Relaxed structures from a DFT study of these cases:
- a top Zn atom (originally bonded to 4 F and 1 O) carrying 2 H (the surface has 2 F fewer) on fluorinated wurtzite ZnO(10-10), with 11.9 F per nm²
- the reaction ZnH* + F* + H2(g) → ZnH2* + HF(g) at a top Zn atom (originally bonded to 4 F and 1 O) on fluorinated wurtzite ZnO(10-10), with 11.9 F per nm²
- the reaction ZnH2* → Zn vacancy + ZnH2(g) at a top Zn atom (originally bonded to 4 F and 1 O) on fluorinated wurtzite ZnO(10-10), with 11.9 F per nm²
- the reaction Zn* + 2 F* → Zn vacancy + ZnF2(g) at a top Zn atom (originally bonded to 4 F and 1 O) on fluorinated wurtzite ZnO(10-10), with 11.9 F per nm²
- a top Zn atom (originally bonded to 4 F and 1 O) carrying 1 H (the surface has 1 F fewer) on fluorinated wurtzite ZnO(10-10), with 11.9 F per nm²
- the reaction Zn* + 2 F* + 2 H2(g) → Zn vacancy + ZnH2(g) + 2 HF(g) at a top Zn atom (originally bonded to 4 F and 1 O) on fluorinated wurtzite ZnO(10-10), with 11.9 F per nm²
- the reaction Zn* + 2 F* + 2 SiH4(g) → Zn vacancy + ZnH2(g) + 2 SiH3F(g) at a top Zn atom (originally bonded to 4 F and 1 O) on fluorinated wurtzite ZnO(10-10), with 11.9 F per nm²
- the reaction ZnH* + F* + SiH4(g) → ZnH2* + SiH3F(g) at a top Zn atom (originally bonded to 4 F and 1 O) on fluorinated wurtzite ZnO(10-10), with 11.9 F per nm²

They can include metastable forms and reference structures, such as a clean host or a free molecule. Learned potentials proposed many of the starting structures, and made any amorphous part.

A slab (30 F, 2 H, 48 O and 64 Zn atoms), relaxed in r2SCAN+rVV10 with the first 72 atoms held:
144
Lattice="12.232 0 0 -5.4269 10.9622 0 0 0 32.5" pbc="T T F"
F 7.604 2.604 6
F 3.189 5.344 6
F -1.225 8.085 6
F 6.592 10.825 6
F 5.708 0.108 6.566
F 1.293 2.848 6.566
F 9.11 5.589 6.566
F 4.696 8.329 6.566
Zn 0.763 1.065 7.164
Zn 8.58 3.806 7.164
Zn 4.166 6.546 7.164
Zn -0.249 9.287 7.164
Zn 6.806 1.475 7.353
Zn 2.391 4.216 7.353
Zn -2.023 6.957 7.353
Zn 5.794 9.697 7.353
O 2.419 0.333 7.753
O 10.237 3.073 7.753
O 5.822 5.814 7.753
O 1.407 8.554 7.753
F 8.484 0.379 7.923
F 4.069 3.119 7.923
F -0.345 5.86 7.923
F 7.472 8.6 7.923
O 11.643 0.29 8.563
Zn 10.093 1.431 8.645
O 7.228 3.031 8.563
Zn 5.678 4.171 8.645
O 2.813 5.771 8.563
Zn 1.264 6.912 8.645
O -1.601 8.512 8.563
Zn -3.151 9.652 8.645
Zn 3.641 1.34 8.679
Zn -0.774 4.081 8.679
Zn 7.043 6.822 8.679
Zn 2.629 9.562 8.679
F 5.519 0.695 8.988
F 1.105 3.436 8.988
F 8.922 6.176 8.988
F 4.507 8.917 8.988
Zn 12.2 0.006 10.413
Zn 7.785 2.747 10.413
Zn 3.371 5.487 10.413
Zn -1.044 8.228 10.413
O 9.46 1.704 10.505
O 5.045 4.444 10.505
O 0.63 7.185 10.505
O -3.784 9.925 10.505
O 3.331 1.725 10.573
O -1.083 4.466 10.573
O 6.734 7.206 10.573
O 2.319 9.947 10.573
Zn 6.114 0.017 10.766
Zn 1.699 2.757 10.766
Zn -2.716 5.498 10.766
Zn 5.102 8.238 10.766
Zn 9.171 0.023 11.44
Zn 10.832 2.724 11.447
Zn 4.756 2.763 11.44
Zn 0.342 5.504 11.44
Zn 6.417 5.465 11.447
Zn -4.073 8.244 11.44
Zn 2.002 8.205 11.447
Zn -2.412 10.946 11.447
O 0.27 1.677 11.48
O 6.446 1.766 11.519
O 8.087 4.417 11.48
O 2.031 4.507 11.519
O -2.384 7.247 11.519
O 3.673 7.158 11.48
O -0.742 9.898 11.48
O 5.433 9.988 11.519
O 2.499 0.306 13.311
O 8.604 0.321 13.297
O 10.302 3.053 13.318
Zn 8.637 4.082 13.337
O 5.896 5.844 13.293
O 1.485 8.548 13.32
O 7.655 8.596 13.31
Zn 0.826 1.356 13.361
Zn 6.969 1.397 13.385
O 4.213 3.078 13.362
Zn 2.544 4.136 13.408
O -0.218 5.808 13.355
Zn 4.199 6.85 13.354
Zn -1.858 6.906 13.376
Zn -0.187 9.588 13.355
Zn 5.977 9.638 13.365
Zn 7.322 6.864 14.102
Zn 3.931 1.334 14.182
Zn -0.518 4.067 14.183
Zn 5.575 4.152 14.239
Zn 1.226 6.827 14.184
O 4.56 8.576 14.197
O 5.593 0.314 14.305
O 11.674 0.353 14.31
Zn 9.971 1.339 14.275
O 1.138 3.08 14.265
O 7.218 3.131 14.25
O 2.867 5.821 14.341
O 8.974 5.819 14.256
O -1.56 8.576 14.335
Zn 2.866 9.61 14.278
Zn -3.259 9.626 14.368
F 3.041 1.26 15.927
F 6.788 7.53 15.904
O 9.199 1.707 16.017
F 5.432 5.081 16.004
F 0.615 7.287 16.045
F -1.279 4.256 16.07
Zn 9.295 5.4 16.121
Zn 4.905 8.226 16.079
O 2.349 9.899 16.123
Zn 6.075 0.04 16.223
Zn 0.113 0.082 16.161
Zn 1.555 2.8 16.226
Zn 7.662 2.88 16.152
Zn -1.039 8.397 16.187
O -3.808 9.844 16.229
Zn 3.343 5.589 16.311
F 5.788 2.142 16.489
O 2.928 3.879 16.806
F 5.293 10.008 16.849
F -2.487 7.193 16.863
O 0.185 1.789 16.962
O 3.609 7.283 17.005
Zn 10.655 2.328 17.162
O 8.12 4.41 17.152
O -0.689 9.95 17.177
Zn 8.819 0.165 17.252
Zn 2.091 8.337 17.347
Zn 8.071 8.358 17.477
Zn -2.467 10.758 17.512
Zn 4.269 2.888 17.686
Zn 6.584 5.302 17.768
F 6.975 0.393 18.114
F 7.021 7.053 18.398
F 9.819 1.209 18.53
F 3.594 1.324 18.521
F 5.349 4.167 18.641
H 1.263 8.496 18.668
F -3.258 9.461 18.763
Zn 0.239 9.946 18.988
H -0.242 10.122 20.409

A molecule (2 H and 1 Zn atoms), relaxed in r2SCAN+rVV10:
3
pbc="F F F"
Zn 0 0.001 -0.001
H 0.691 1.217 0.579
H -0.692 -1.217 -0.578
